Relaxed structures from a DFT study of Sn on Ga's site at the threading mixed (a+c) dislocation in GaN (P63mc)

They can include metastable forms and reference structures, such as a clean host or a free molecule. Learned potentials proposed many of the starting structures, and made any amorphous part.

The defect in the dipole's cell (Ga335N336Sn, net moment 1 μB), relaxed in r2SCAN:
672
Lattice="19.2073 -19.3712 2.4399 18.9034 19.3712 -3.2153 0 0 10.3674" pbc="T T T"
N 21.723 9.213 -1.767
N 17.001 11.97 -1.813
N 23.354 11.994 -1.782
N 20.199 11.976 -1.73
N 15.617 14.813 -1.726
N 18.793 14.758 -1.617
N 21.955 14.76 -1.614
Ga 28.043 7.453 -1.521
Ga 13.716 10.107 -1.492
Ga 15.31 7.266 -1.352
Ga 26.457 10.165 -1.375
N 20.649 17.537 -1.405
N 17.477 17.566 -1.402
Ga 24.915 7.428 -1.209
Ga 16.92 10.097 -1.234
Ga 23.311 10.159 -1.173
Ga 15.398 12.923 -1.243
Ga 24.952 12.917 -1.177
Ga 26.614 4.726 -1.15
Ga 18.557 7.339 -1.125
Ga 21.761 7.387 -1.083
Ga 20.132 10.126 -1.127
Ga 18.612 12.89 -1.087
Ga 21.798 12.906 -1.068
Ga 23.5 4.656 -0.954
Ga 20.33 4.61 -0.917
Ga 17.231 15.688 -0.947
Ga 20.402 15.672 -0.906
Ga 28.579 2.109 -0.835
Ga 22.279 1.871 -0.657
Ga 25.426 1.941 -0.732
Ga 19.102 18.452 -0.685
Ga 35.345 0.971 -0.615
Ga 32.212 1.262 -0.625
Ga 19.126 1.823 -0.635
Ga 30.289 -0.448 -0.548
Ga 27.266 -0.737 -0.407
N 32.568 4.78 -0.389
N 7.084 4.647 -0.268
Ga 12.845 0.539 -0.124
Ga 34.169 3.781 -0.122
N 10.358 4.578 -0.095
Ga 9.883 0.843 0.04
N 8.866 7.403 -0.047
Ga 3.576 0.922 0.067
Ga 6.737 0.916 0.052
N 10.534 10.215 0.133
N 29.55 4.805 0.244
Ga 16.778 -3.8 0.305
Ga 5.448 3.7 0.274
Ga 8.656 3.668 0.345
N 12.124 7.319 0.251
N 13.729 4.399 0.427
N 27.98 7.475 0.418
N 31.789 -4.58 0.462
Ga 7.212 6.475 0.464
N 13.75 10.134 0.483
Ga 11.929 3.574 0.573
N 15.339 7.262 0.62
N 26.41 10.187 0.569
N 12.2 -4.772 0.721
Ga 31.183 4.083 0.693
Ga 10.428 6.414 0.662
N 24.891 7.422 0.736
N 16.934 10.106 0.732
N 15.408 12.944 0.73
Ga 15.394 -6.589 0.824
N 26.588 4.697 0.792
N 18.571 7.323 0.837
N 20.127 10.131 0.83
N 23.285 10.169 0.777
N 24.905 12.949 0.771
N 10.645 -7.436 0.879
Ga 31.383 -6.396 0.892
N 17.124 4.497 0.932
Ga 29.606 6.609 0.867
N 21.76 7.376 0.87
Ga 12.086 9.195 0.912
N 18.599 12.911 0.873
N 21.767 12.929 0.885
N 33.499 -1.694 1.044
N 20.354 4.58 1.042
N 23.511 4.63 0.996
Ga 13.677 6.281 1.046
N 17.202 15.723 1.016
N 20.361 15.706 1.049
N 28.637 2.016 1.116
Ga 28.022 9.276 1.052
N 7.559 -7.385 1.236
Ga 13.841 -4.061 1.18
N 25.465 1.894 1.226
Ga 15.303 9.142 1.235
Ga 13.76 11.976 1.178
Ga 12.277 -6.584 1.329
N 9.23 -4.665 1.268
Ga 33.249 -3.593 1.35
N 35.363 1.017 1.344
N 32.241 1.318 1.314
N 15.998 1.64 1.348
N 19.152 1.78 1.323
N 22.31 1.839 1.3
Ga 26.503 6.538 1.299
Ga 24.886 9.251 1.34
N 19.061 18.493 1.269
N 30.283 -0.528 1.374
Ga 28.19 3.844 1.379
Ga 16.962 6.386 1.421
Ga 18.529 9.187 1.43
Ga 16.972 11.96 1.404
Ga 10.696 -9.239 1.491
N 6.175 -4.606 1.505
N 27.306 -0.805 1.534
Ga 23.372 6.484 1.512
Ga 21.728 9.223 1.465
Ga 20.182 11.97 1.497
Ga 23.355 11.991 1.452
Ga 15.569 14.776 1.499
N 11.2 -1.984 1.564
N 21.051 -0.962 1.634
N 24.198 -0.913 1.579
Ga 15.586 3.512 1.583
Ga 20.195 6.446 1.553
Ga 18.759 14.738 1.611
Ga 21.932 14.746 1.618
N 8.063 -1.846 1.691
N 14.753 -1.364 1.698
N 17.883 -1.056 1.709
Ga 18.802 3.649 1.739
Ga 25.125 3.747 1.657
Ga 9.171 -6.503 1.779
Ga 10.833 -3.822 1.849
N 4.908 -1.829 1.775
Ga 35.152 -0.867 1.773
N 12.825 0.571 1.805
Ga 21.988 3.701 1.753
N 34.142 3.857 1.812
Ga 17.454 17.536 1.823
Ga 20.622 17.515 1.823
N 22.985 -3.708 1.902
N 26.156 -3.662 1.901
N 29.31 -3.472 1.921
Ga 32.097 -0.613 1.871
Ga 27.124 1.067 1.94
N 19.846 -3.75 1.997
N 3.602 0.946 2.022
N 6.762 0.944 2.006
N 9.897 0.886 1.991
Ga 23.945 0.959 2.006
Ga 30.354 1.47 1.987
N 23.073 -14.723 2.131
N 24.805 -6.462 2.137
Ga 7.778 -3.706 2.141
Ga 17.655 0.831 2.094
Ga 20.787 0.912 2.056
Ga 33.849 2.002 2.125
N 19.902 -14.723 2.196
N 21.611 -6.491 2.166
N 16.756 -3.883 2.241
Ga 28.974 -1.631 2.243
Ga 14.647 0.578 2.247
N 5.474 3.724 2.232
N 21.63 -11.982 2.269
N 24.83 -11.966 2.256
N 20.089 -9.251 2.349
N 23.266 -9.228 2.251
N 26.488 -9.196 2.319
N 28.059 -6.403 2.293
Ga 4.653 -3.689 2.271
Ga 22.683 -1.836 2.343
Ga 25.835 -1.778 2.303
N 8.688 3.704 2.307
N 16.785 -14.66 2.383
N 18.474 -11.972 2.428
N 18.465 -6.541 2.357
Ga 19.532 -1.884 2.418
Ga 12.874 -1.4 2.405
Ga 9.708 -1 2.391
N 7.237 6.495 2.425
Ga 19.617 -18.451 2.543
Ga 16.378 -2.037 2.523
Ga 3.361 -0.92 2.508
Ga 6.529 -0.926 2.463
N 11.96 3.601 2.531
N 31.064 3.761 2.506
N 16.935 -9.26 2.61
Ga 24.617 -4.582 2.612
N 10.465 6.436 2.629
Ga 21.479 -15.683 2.733
N 15.336 -11.939 2.744
Ga 21.461 -4.625 2.661
Ga 27.866 -4.474 2.66
Ga 11.562 1.703 2.723
Ga 2.051 1.848 2.748
Ga 8.387 1.822 2.737
Ga 5.218 1.855 2.724
Ga 18.339 -15.679 2.843
Ga 23.228 -7.371 2.822
N 15.336 -6.562 2.762
Ga 18.371 -4.687 2.841
N 29.545 6.543 2.804
Ga 20.063 -12.921 2.941
Ga 23.224 -12.905 2.856
Ga 21.694 -10.155 2.931
Ga 24.873 -10.121 2.909
Ga 20.08 -7.413 2.935
Ga 26.436 -7.317 2.878
N 31.405 -6.375 2.854
Ga 32.671 4.68 2.856
N 12.119 9.201 2.885
N 13.787 -9.241 3.003
N 13.722 -3.777 2.997
Ga 7.102 4.621 2.953
N 13.734 6.297 3.024
N 27.973 9.246 2.993
Ga 18.55 -10.166 3.111
Ga 28.086 -10.105 3.051
Ga 10.36 4.535 3.117
N 13.738 12.052 3.143
Ga 16.939 -12.889 3.173
N 12.205 -11.894 3.188
Ga 16.963 -7.444 3.224
Ga 29.678 -7.272 3.193
N 26.448 6.493 3.242
Ga 8.852 7.389 3.17
N 15.321 9.161 3.205
N 12.215 -6.526 3.268
Ga 15.309 -4.724 3.32
N 33.25 -3.55 3.308
N 28.093 3.749 3.317
N 24.857 9.235 3.285
Ga 10.491 10.206 3.349
Ga 15.412 -10.147 3.439
N 10.639 -9.205 3.432
N 16.983 6.374 3.385
N 18.538 9.189 3.391
N 21.72 9.214 3.417
N 16.979 11.985 3.371
N 23.35 11.995 3.402
N 15.533 3.52 3.525
Ga 29.696 4.747 3.487
N 20.183 6.425 3.509
N 23.338 6.452 3.462
Ga 12.08 7.298 3.461
N 20.189 11.981 3.454
N 15.514 14.831 3.462
Ga 13.831 -12.805 3.584
Ga 31.703 -4.619 3.613
N 25.061 3.692 3.602
N 18.759 14.763 3.57
N 21.943 14.762 3.571
Ga 13.838 -7.447 3.663
N 9.109 -6.461 3.722
N 35.124 -0.825 3.728
N 18.762 3.62 3.697
N 21.939 3.659 3.706
Ga 13.759 4.416 3.66
Ga 28.043 7.451 3.662
Ga 13.693 10.144 3.693
N 10.736 -3.737 3.784
N 32.087 -0.597 3.807
Ga 15.303 7.279 3.831
Ga 26.456 10.164 3.809
N 20.642 17.536 3.779
N 17.462 17.568 3.781
Ga 12.267 -10.108 3.86
N 27.067 0.999 3.896
N 30.287 1.349 3.923
Ga 16.912 10.107 3.95
Ga 15.37 12.936 3.95
Ga 12.35 -4.727 3.968
N 17.607 0.789 4.043
N 20.734 0.863 4.009
N 23.886 0.905 3.962
Ga 26.615 4.721 4.033
Ga 24.915 7.427 3.974
Ga 23.309 10.159 4.011
Ga 24.95 12.917 4.007
Ga 10.712 -7.417 4.123
N 7.709 -3.655 4.086
N 33.843 2.079 4.074
Ga 17.081 4.549 4.145
Ga 18.554 7.344 4.058
Ga 21.761 7.388 4.101
Ga 20.129 10.129 4.057
Ga 18.6 12.894 4.099
Ga 21.793 12.906 4.116
N 4.598 -3.648 4.221
N 28.942 -1.736 4.204
N 14.609 0.55 4.18
Ga 23.502 4.652 4.229
Ga 17.188 15.696 4.237
N 22.633 -1.889 4.296
N 25.793 -1.838 4.256
Ga 33.484 -1.73 4.269
N 12.819 -1.325 4.34
Ga 20.33 4.611 4.266
Ga 20.387 15.673 4.278
N 19.48 -1.94 4.372
N 6.471 -0.879 4.419
N 9.649 -0.947 4.35
Ga 28.586 2.091 4.353
N 19.639 -18.422 4.499
Ga 7.584 -7.385 4.478
Ga 9.26 -4.691 4.513
N 16.375 -2.116 4.473
N 3.311 -0.879 4.462
Ga 19.127 1.823 4.548
Ga 22.284 1.869 4.526
Ga 25.436 1.926 4.451
Ga 19.094 18.451 4.5
N 21.411 -4.668 4.611
N 24.593 -4.624 4.568
N 27.864 -4.554 4.63
Ga 30.299 -0.517 4.635
Ga 35.342 0.969 4.568
Ga 32.2 1.246 4.554
Ga 15.977 1.714 4.571
N 21.498 -15.66 4.686
Ga 6.168 -4.622 4.742
N 11.499 1.788 4.68
N 2.004 1.889 4.701
N 5.174 1.896 4.679
N 8.348 1.871 4.693
N 18.345 -15.648 4.792
N 23.234 -12.889 4.811
N 23.206 -7.39 4.777
N 26.439 -7.34 4.842
N 18.293 -4.746 4.785
Ga 11.148 -2.072 4.798
Ga 24.186 -0.881 4.811
Ga 27.314 -0.786 4.76
N 32.569 4.782 4.792
N 20.056 -12.905 4.891
N 21.679 -10.154 4.882
N 24.88 -10.12 4.867
N 20.034 -7.435 4.882
Ga 8.032 -1.881 4.918
Ga 14.726 -1.284 4.936
Ga 17.866 -0.995 4.931
Ga 21.033 -0.924 4.861
N 7.085 4.648 4.916
N 28.115 -10.102 5.019
Ga 4.88 -1.851 5.004
N 16.909 -12.868 5.115
N 18.514 -10.167 5.055
Ga 22.974 -3.675 5.129
Ga 26.163 -3.626 5.114
Ga 12.845 0.539 5.059
Ga 34.166 3.777 5.06
N 10.358 4.58 5.089
N 8.868 7.408 5.138
N 16.893 -7.476 5.166
N 29.726 -7.275 5.165
Ga 19.838 -3.711 5.23
Ga 9.883 0.844 5.224
Ga 6.737 0.916 5.235
Ga 18.098 -17.511 5.255
N 15.191 -4.816 5.256
Ga 29.378 -3.493 5.287
Ga 3.576 0.922 5.25
N 10.537 10.229 5.323
Ga 19.954 -14.758 5.431
Ga 23.108 -14.749 5.361
N 15.356 -10.164 5.38
Ga 21.611 -6.463 5.398
Ga 24.786 -6.427 5.365
N 29.549 4.81 5.424
N 12.124 7.323 5.435
N 13.764 -12.847 5.523
Ga 21.659 -11.992 5.502
Ga 24.838 -11.973 5.482
Ga 23.271 -9.215 5.48
Ga 26.471 -9.184 5.54
Ga 28.014 -6.366 5.504
N 31.357 -4.396 5.453
Ga 16.779 -3.8 5.488
Ga 5.448 3.7 5.458
Ga 8.657 3.668 5.528
Ga 16.856 -14.714 5.624
Ga 20.115 -9.242 5.586
N 13.763 -7.482 5.603
Ga 18.487 -6.513 5.598
N 13.728 4.402 5.611
Ga 7.213 6.477 5.648
N 27.98 7.478 5.602
Ga 18.525 -11.991 5.667
N 13.744 10.151 5.661
N 12.204 -10.138 5.799
Ga 11.929 3.575 5.757
Ga 10.429 6.416 5.845
N 15.337 7.268 5.802
N 26.41 10.188 5.753
Ga 16.982 -9.271 5.851
N 12.2 -4.772 5.905
Ga 31.184 4.093 5.875
N 24.89 7.425 5.919
N 16.932 10.111 5.914
N 15.409 12.955 5.916
Ga 15.401 -11.977 5.985
Ga 15.394 -6.589 6.007
Ga 31.292 -6.291 6.034
N 26.584 4.703 5.974
N 18.569 7.325 6.02
N 20.125 10.133 6.013
N 23.284 10.17 5.96
N 24.904 12.95 5.955
N 10.645 -7.437 6.062
N 17.122 4.499 6.114
Ga 29.606 6.613 6.051
N 21.759 7.378 6.054
Ga 12.087 9.202 6.094
N 18.598 12.913 6.057
N 21.766 12.93 6.069
Ga 13.844 -9.272 6.246
N 33.475 -1.672 6.226
N 20.352 4.581 6.225
N 23.507 4.634 6.179
Ga 13.677 6.284 6.229
Ga 28.022 9.278 6.236
N 17.194 15.728 6.193
N 20.358 15.707 6.231
N 28.632 2.03 6.301
Ga 13.749 12.004 6.346
Ga 12.274 -11.934 6.431
N 7.557 -7.386 6.42
Ga 13.842 -4.062 6.363
N 25.455 1.905 6.405
Ga 15.3 9.15 6.415
Ga 12.277 -6.584 6.512
N 9.229 -4.665 6.452
Ga 33.13 -3.553 6.515
N 35.36 1.018 6.528
N 32.239 1.335 6.494
N 15.997 1.641 6.531
N 19.15 1.781 6.506
N 22.307 1.841 6.482
Ga 26.502 6.542 6.482
Ga 24.885 9.253 6.523
N 19.059 18.493 6.453
N 30.273 -0.492 6.559
Ga 28.188 3.855 6.559
Ga 16.96 6.389 6.603
Ga 18.527 9.189 6.613
Ga 21.727 9.224 6.648
Ga 16.97 11.965 6.589
Ga 23.355 11.992 6.636
Ga 10.695 -9.24 6.675
N 6.171 -4.606 6.689
N 11.199 -1.984 6.747
N 27.276 -0.776 6.697
Ga 20.193 6.447 6.736
Ga 23.37 6.486 6.695
Ga 20.181 11.971 6.681
Ga 15.55 14.789 6.675
N 21.047 -0.961 6.817
N 24.19 -0.909 6.763
Ga 15.586 3.513 6.767
Ga 25.121 3.754 6.838
Ga 18.753 14.741 6.791
Ga 21.931 14.747 6.8
N 8.062 -1.847 6.875
N 14.752 -1.364 6.882
N 17.881 -1.055 6.892
Ga 18.801 3.65 6.922
Ga 21.986 3.702 6.936
Ga 9.17 -6.504 6.963
Ga 10.833 -3.822 7.033
N 4.905 -1.829 6.959
Ga 35.141 -0.863 6.961
N 12.825 0.571 6.989
N 34.142 3.862 6.994
Ga 17.45 17.536 7.006
Ga 20.62 17.515 7.006
N 22.973 -3.707 7.083
N 26.116 -3.658 7.067
N 29.179 -3.411 7.142
Ga 32.083 -0.588 7.062
Ga 27.11 1.085 7.113
N 18.051 -17.462 7.209
N 19.842 -3.749 7.18
N 3.601 0.945 7.205
N 6.761 0.943 7.189
N 9.896 0.886 7.175
Ga 20.785 0.913 7.239
Ga 23.941 0.963 7.188
Ga 30.352 1.494 7.167
N 23.073 -14.723 7.315
N 24.802 -6.462 7.324
Ga 7.775 -3.706 7.325
Ga 17.654 0.831 7.277
Ga 33.849 2.008 7.306
N 19.902 -14.724 7.38
N 24.83 -11.966 7.44
N 23.266 -9.229 7.434
N 21.61 -6.491 7.351
N 16.754 -3.882 7.424
Ga 28.934 -1.57 7.39
Ga 14.646 0.578 7.431
N 5.474 3.724 7.415
N 21.63 -11.983 7.453
N 20.089 -9.252 7.533
N 26.488 -9.196 7.502
N 18.465 -6.541 7.541
N 28.054 -6.399 7.471
Ga 4.647 -3.689 7.454
Ga 22.677 -1.835 7.524
Ga 25.826 -1.773 7.478
N 8.688 3.703 7.491
N 16.783 -14.663 7.567
N 18.474 -11.973 7.611
Ga 19.529 -1.884 7.601
Ga 12.874 -1.401 7.588
Ga 9.707 -1.001 7.575
Ga 6.528 -0.927 7.647
N 7.237 6.495 7.608
Ga 19.616 -18.451 7.727
Ga 16.377 -2.037 7.707
Ga 3.358 -0.921 7.692
N 11.96 3.599 7.714
N 31.062 3.771 7.686
N 16.935 -9.26 7.793
Ga 21.453 -4.625 7.844
Ga 24.595 -4.582 7.794
Ga 27.786 -4.481 7.819
N 10.465 6.433 7.812
Ga 21.479 -15.683 7.917
N 15.336 -11.938 7.927
N 15.336 -6.561 7.946
Ga 11.561 1.701 7.906
Ga 2.05 1.848 7.931
Ga 8.386 1.822 7.92
Ga 5.217 1.855 7.908
Ga 18.338 -15.679 8.026
Ga 23.224 -12.905 8.04
Ga 23.227 -7.373 8.006
N 31.408 -6.298 8.016
Ga 18.368 -4.687 8.025
Ga 32.672 4.682 8.041
N 29.545 6.547 7.988
Ga 20.062 -12.921 8.125
Ga 21.693 -10.155 8.115
Ga 24.873 -10.121 8.092
Ga 20.079 -7.414 8.119
Ga 26.438 -7.319 8.06
Ga 7.102 4.62 8.137
N 12.125 9.192 8.068
Ga 28.088 -10.098 8.235
N 13.787 -9.24 8.186
N 13.721 -3.776 8.18
N 13.736 6.292 8.208
N 27.973 9.248 8.176
Ga 18.549 -10.167 8.294
Ga 10.36 4.533 8.3
N 13.794 11.98 8.317
Ga 16.938 -12.89 8.357
N 12.206 -11.893 8.371
Ga 16.963 -7.444 8.408
Ga 29.696 -7.243 8.367
N 26.447 6.497 8.425
Ga 8.853 7.388 8.353
N 15.339 9.137 8.385
N 12.215 -6.526 8.451
Ga 15.309 -4.724 8.504
N 33.22 -3.533 8.475
N 28.091 3.761 8.498
N 24.858 9.236 8.469
Ga 10.497 10.203 8.527
Ga 15.413 -10.146 8.623
N 10.639 -9.205 8.616
N 16.989 6.366 8.568
N 23.338 6.454 8.645
Ga 12.08 7.292 8.644
N 18.545 9.182 8.574
N 15.534 3.518 8.709
Ga 29.697 4.753 8.672
N 20.185 6.423 8.692
Ga 13.832 -12.803 8.768
Ga 13.838 -7.447 8.847
N 25.057 3.701 8.784
Ga 13.759 4.412 8.844
N 9.109 -6.461 8.905
Ga 31.652 -4.551 8.92
N 35.119 -0.821 8.914
N 18.763 3.618 8.881
N 21.938 3.66 8.89
Ga 12.268 -10.107 9.044
N 10.736 -3.737 8.967
N 32.079 -0.58 9
N 23.881 0.911 9.145
N 27.05 1.028 9.075
N 30.297 1.397 9.111
Ga 12.35 -4.727 9.151
N 17.606 0.789 9.227
N 20.732 0.863 9.192
Ga 10.712 -7.416 9.307
N 7.709 -3.655 9.27
N 28.882 -1.582 9.338
N 33.851 2.087 9.257
Ga 17.083 4.545 9.329
N 4.597 -3.648 9.404
N 25.779 -1.828 9.438
N 14.608 0.549 9.363
N 22.624 -1.888 9.479
Ga 33.474 -1.727 9.451
N 12.819 -1.325 9.524
N 9.648 -0.947 9.534
N 19.477 -1.94 9.556
N 3.31 -0.879 9.646
N 6.471 -0.879 9.602
N 19.637 -18.423 9.682
Ga 7.584 -7.385 9.661
Ga 9.26 -4.69 9.696
N 16.373 -2.116 9.656
N 21.402 -4.669 9.795
N 24.572 -4.622 9.753
N 27.755 -4.582 9.796
Ga 15.976 1.714 9.755
N 21.497 -15.661 9.87
Ga 6.167 -4.621 9.925
N 11.498 1.787 9.864
N 2.004 1.889 9.884
N 5.174 1.895 9.862
N 8.348 1.871 9.876
N 18.344 -15.648 9.976
N 23.234 -12.89 9.994
N 23.205 -7.392 9.961
N 26.438 -7.35 10.026
N 18.29 -4.746 9.969
Ga 11.147 -2.072 9.982
Ga 21.027 -0.923 10.045
Ga 24.172 -0.876 9.993
N 20.056 -12.905 10.074
N 21.679 -10.154 10.065
N 24.879 -10.122 10.05
N 20.033 -7.436 10.066
Ga 8.032 -1.881 10.102
Ga 14.725 -1.284 10.12
Ga 17.863 -0.995 10.115
N 18.514 -10.167 10.239
N 28.117 -10.102 10.203
Sn 29.498 -3.481 10.236
Ga 4.879 -1.851 10.187
N 16.91 -12.867 10.298
N 29.752 -7.26 10.349
Ga 22.96 -3.674 10.316
Ga 26.121 -3.613 10.315
Ga 18.097 -17.511 10.439
N 16.893 -7.476 10.35
N 15.19 -4.816 10.44
Ga 19.833 -3.71 10.415
Ga 23.108 -14.75 10.544
Ga 24.785 -6.428 10.546
Ga 19.953 -14.758 10.614
N 15.356 -10.164 10.564
Ga 21.61 -6.463 10.582
N 13.764 -12.845 10.708
Ga 21.659 -11.992 10.686
Ga 24.838 -11.975 10.666
Ga 23.27 -9.216 10.664
Ga 26.47 -9.19 10.725
Ga 28.008 -6.384 10.698
Ga 16.857 -14.712 10.807
Ga 20.115 -9.242 10.77
N 13.763 -7.482 10.786
Ga 18.486 -6.513 10.782
Ga 18.525 -11.991 10.851
N 12.205 -10.136 10.983
Ga 16.982 -9.271 11.035
Ga 15.401 -11.976 11.169
Ga 13.845 -9.271 11.43
Ga 12.274 -11.932 11.615
N 18.053 -17.461 12.393
